Relaxed point defects in Mg2CdSeS2 (Cmc21)

Each is one defect in a periodic cell, named by the atoms that it adds and removes. Nearby atoms may have rearranged, and its site needn't be the most stable one. Unless it was free, the lattice is the bulk crystal's, which may come from another functional.

One interstitial Ga atom (Cd8GaMg16S16Se8, charge +3), loosely relaxed in r2SCAN+rVV10:
49
Lattice="0 -7.112 6.6439 0 -7.112 -6.6439 12.3793 0 0" pbc="T T T"
Ga 4.742 -6.442 -5.65
S 2.718 -6.261 -4.501
S 8.318 -9.408 -4.19
S 10.207 -5.96 -4.223
S 4.105 -9.647 -4.059
Se 0 -9.338 -4.106
Se 6.207 -5.874 -3.904
Mg 2.195 -8.38 -3.286
Mg 10.241 -8.212 -3.301
Mg 8.402 -4.635 -3.317
Cd 12.059 -4.59 -3.333
Cd 6.209 -8.507 -3.179
Mg 4.047 -4.678 -3.094
S 8.576 -11.641 -0.96
S 2.158 -8.298 -0.867
S 10.167 -8.147 -0.887
S 8.274 -4.567 -0.868
S 2.018 -1.23 -0.858
S 10.098 -1.114 -0.891
Se 12.331 -11.849 -0.801
Se 0.049 -4.845 -0.798
S 4.131 -11.953 -0.723
S 4.008 -4.761 -0.706
Se 6.137 -8.436 -0.555
Se 5.848 -1.025 -0.449
Mg 1.937 -13.154 -0.192
Cd 12.302 -9.292 -0.189
Cd 6.226 -5.849 -0.203
Mg 10.205 -5.881 -0.053
Cd 12.206 -2.298 -0.095
Mg 10.272 -13.096 -0.01
Mg 3.956 -9.58 0.113
Mg 8.388 -9.45 0.079
Mg 2.117 -6.076 0.088
Mg 8.2 -2.29 0.052
Mg 3.769 -2.54 0.161
S 10.304 -5.943 2.367
S 8.337 -9.483 2.523
Se 12.347 -9.322 2.465
S 2.134 -6.03 2.523
S 3.981 -9.593 2.552
Se 6.304 -5.802 2.599
Cd 6.13 -8.408 2.913
Cd 0.012 -4.774 3.19
Mg 8.587 -4.542 3.22
Mg 10.23 -8.161 3.325
Mg 4.027 -4.815 3.303
Mg 2.091 -8.297 3.376
Cd 6.522 -5.734 5.296

One interstitial Ga atom (Cd8GaMg16S16Se8, charge +1), relaxed in r2SCAN+rVV10:
49
Lattice="0 -7.112 6.6439 0 -7.112 -6.6439 12.3793 0 0" pbc="T T T"
S 4.036 -9.524 -4.226
S 8.344 -9.524 -4.226
S 2.149 -5.977 -4.217
S 10.232 -5.978 -4.222
Se 0.001 -9.393 -4.135
Se 6.191 -5.788 -4.112
Cd 0 -4.821 -3.477
Cd 6.19 -8.282 -3.4
Mg 2.114 -8.23 -3.326
Mg 10.266 -8.231 -3.329
Mg 4.01 -4.695 -3.337
Mg 8.373 -4.697 -3.338
S 4.019 -11.816 -0.879
S 8.361 -11.816 -0.878
S 2.162 -8.235 -0.897
S 10.217 -8.233 -0.9
S 4.055 -4.703 -0.885
S 8.328 -4.704 -0.886
S 2.099 -1.092 -0.931
S 10.28 -1.093 -0.934
Se 0.002 -11.908 -0.805
Se 6.19 -8.55 -0.792
Se 0.003 -4.824 -0.823
Se 6.189 -1.23 -0.81
Cd 6.192 -6.043 -0.266
Cd -0.001 -9.36 -0.151
Cd 6.19 -12.899 -0.136
Mg 3.94 -2.357 -0.107
Mg 8.438 -2.358 -0.109
Cd -0.001 -2.291 -0.139
Mg 2.121 -13.066 -0.008
Mg 10.26 -13.066 -0.012
Mg 3.976 -9.56 0.01
Mg 8.405 -9.559 0.009
Mg 2.138 -5.963 -0.03
Mg 10.246 -5.962 -0.03
Ga 6.191 -3.553 1.16
S 4.013 -9.533 2.445
S 8.369 -9.533 2.444
S 2.143 -5.964 2.406
S 10.241 -5.962 2.405
Se 0.002 -9.391 2.494
Se 6.192 -5.89 2.55
Cd 6.191 -8.489 3.194
Cd 0.003 -4.83 3.194
Mg 2.123 -8.232 3.274
Mg 10.258 -8.232 3.272
Mg 3.983 -4.722 3.347
Mg 8.4 -4.722 3.348

One interstitial Ga atom (Cd8GaMg16S16Se8, charge -1), relaxed in r2SCAN+rVV10:
49
Lattice="0 -7.112 6.6439 0 -7.112 -6.6439 12.3793 0 0" pbc="T T T"
S 2.14 -6.017 -4.243
S 10.257 -6.002 -4.237
Se 6.206 -5.871 -4.196
Se 0.001 -9.368 -4.037
Cd 0.012 -4.898 -3.398
Mg 4.072 -4.767 -3.444
Mg 8.328 -4.756 -3.424
Mg 2.157 -8.268 -3.33
Mg 10.243 -8.248 -3.315
Cd 6.199 -8.341 -2.985
S 3.968 -4.776 -1.042
S 8.423 -4.755 -1.018
S 2.175 -8.253 -0.889
S 10.223 -8.247 -0.876
S 2.093 -1.09 -0.949
S 10.27 -1.092 -0.935
Se 0.002 -11.954 -0.849
S 4.014 -11.708 -0.821
S 8.369 -11.704 -0.815
Se 0.006 -4.808 -0.748
Se 6.178 -1.335 -0.659
Se 6.202 -7.987 -0.392
Cd 6.193 -12.947 -0.237
Cd 0.009 -9.412 -0.197
Mg 3.888 -2.524 -0.183
Mg 8.467 -2.509 -0.133
Mg 2.146 -13.061 -0.029
Mg 10.236 -13.059 -0.024
Mg 4.122 -9.415 0.038
Mg 8.277 -9.415 0.047
Mg 2.159 -5.973 -0.005
Mg 10.229 -5.969 0.002
Cd 12.374 -2.243 -0.027
Cd 6.192 -5.165 0.253
Ga 6.139 -2.955 1.817
S 3.463 -2.767 2.159
S 8.875 -2.71 2.215
S 2.109 -6.108 2.426
S 10.264 -6.088 2.435
S 4.034 -9.563 2.478
S 8.355 -9.557 2.484
Se 12.375 -9.501 2.465
Se 6.19 -5.91 2.95
Cd 0.003 -4.837 3.12
Cd 6.194 -8.495 3.296
Mg 2.097 -8.348 3.282
Mg 10.281 -8.333 3.294
Mg 3.916 -4.778 3.387
Mg 8.455 -4.752 3.391

One interstitial Ga atom (Cd8GaMg16S16Se8, atomic moments summing to 0.5 μB), relaxed in r2SCAN+rVV10:
49
Lattice="0 -7.112 6.6439 0 -7.112 -6.6439 12.3793 0 0" pbc="T T T"
S 8.685 -9.608 -4.242
S 2.136 -5.984 -4.215
S 10.259 -5.965 -4.207
Se 0.012 -9.395 -4.093
Se 6.21 -5.869 -4.126
Cd 0.012 -4.829 -3.415
Mg 4.051 -4.746 -3.383
Mg 8.352 -4.724 -3.354
Mg 2.098 -8.224 -3.295
Mg 10.343 -8.195 -3.267
Cd 6.292 -8.37 -3.249
S 3.984 -4.745 -0.962
S 2.159 -8.258 -0.866
S 8.407 -4.714 -0.927
S 2.088 -1.081 -0.942
S 10.249 -1.091 -0.914
Se 0 -11.939 -0.812
S 4.033 -11.778 -0.83
S 8.349 -11.77 -0.823
S 10.238 -8.243 -0.843
Se 0.007 -4.808 -0.765
Se 6.168 -1.325 -0.704
Se 6.202 -8.247 -0.63
Cd 6.193 -12.965 -0.154
Cd 0.008 -9.406 -0.131
Mg 3.863 -2.466 -0.128
Cd 12.365 -2.25 -0.091
Mg 2.136 -13.063 -0.001
Mg 10.242 -13.062 0.005
Mg 4.064 -9.494 0.019
Mg 8.334 -9.49 0.036
Mg 2.138 -5.983 -0.01
Mg 10.252 -5.969 0.009
Cd 6.197 -5.633 0.016
Mg 8.456 -2.445 -0.047
Ga 6.118 -3.209 1.593
S 3.675 -2.591 2.312
S 2.118 -6.047 2.422
S 10.241 -6.013 2.441
S 4.039 -9.558 2.461
S 8.344 -9.545 2.474
Se 12.367 -9.423 2.515
Se 6.187 -5.878 2.761
Cd 0.002 -4.841 3.175
Cd 6.189 -8.474 3.28
Mg 2.125 -8.3 3.278
Mg 10.242 -8.273 3.302
Mg 3.917 -4.757 3.39
Mg 8.437 -4.706 3.392

One interstitial Ga atom (Cd8GaMg16S16Se8, charge +2, atomic moments summing to 0.7 μB), loosely relaxed in r2SCAN+rVV10:
49
Lattice="0 -7.112 6.6439 0 -7.112 -6.6439 12.3793 0 0" pbc="T T T"
S 4.17 -9.573 -4.274
S 8.211 -9.574 -4.272
Se 0 -9.41 -4.165
S 2.166 -5.986 -4.228
S 10.215 -5.986 -4.23
Se 6.191 -5.737 -4.08
Cd 0.001 -4.838 -3.5
Mg 2.108 -8.233 -3.364
Mg 10.271 -8.233 -3.366
Cd 6.19 -8.168 -3.261
Mg 3.989 -4.671 -3.327
Mg 8.393 -4.671 -3.327
S 4.046 -11.837 -0.852
S 8.336 -11.836 -0.851
S 2.187 -8.261 -0.946
S 10.193 -8.261 -0.948
Se 0.002 -4.854 -0.851
S 4.048 -4.699 -0.873
S 8.335 -4.698 -0.873
S 2.073 -1.074 -0.946
S 10.309 -1.075 -0.947
Se 0.001 -11.898 -0.827
Se 6.19 -8.506 -0.702
Se 6.191 -1.328 -0.739
Cd 6.192 -5.972 -0.283
Cd 0 -9.351 -0.202
Mg 3.88 -2.374 -0.164
Mg 8.502 -2.374 -0.163
Cd 0.001 -2.326 -0.172
Cd 6.191 -12.947 -0.08
Mg 2.134 -5.994 -0.054
Mg 10.249 -5.994 -0.055
Mg 2.107 -13.054 -0.014
Mg 10.274 -13.054 -0.016
Mg 3.974 -9.571 0.027
Mg 8.407 -9.571 0.027
Ga 6.191 -3.462 1.341
Se 0.001 -9.413 2.445
S 2.14 -5.967 2.382
S 10.242 -5.965 2.381
S 4.011 -9.499 2.465
S 8.37 -9.499 2.466
Se 6.191 -5.774 2.528
Cd 6.19 -8.514 3.209
Cd 0.002 -4.849 3.179
Mg 2.085 -8.226 3.262
Mg 10.296 -8.224 3.261
Mg 3.941 -4.751 3.39
Mg 8.441 -4.751 3.391
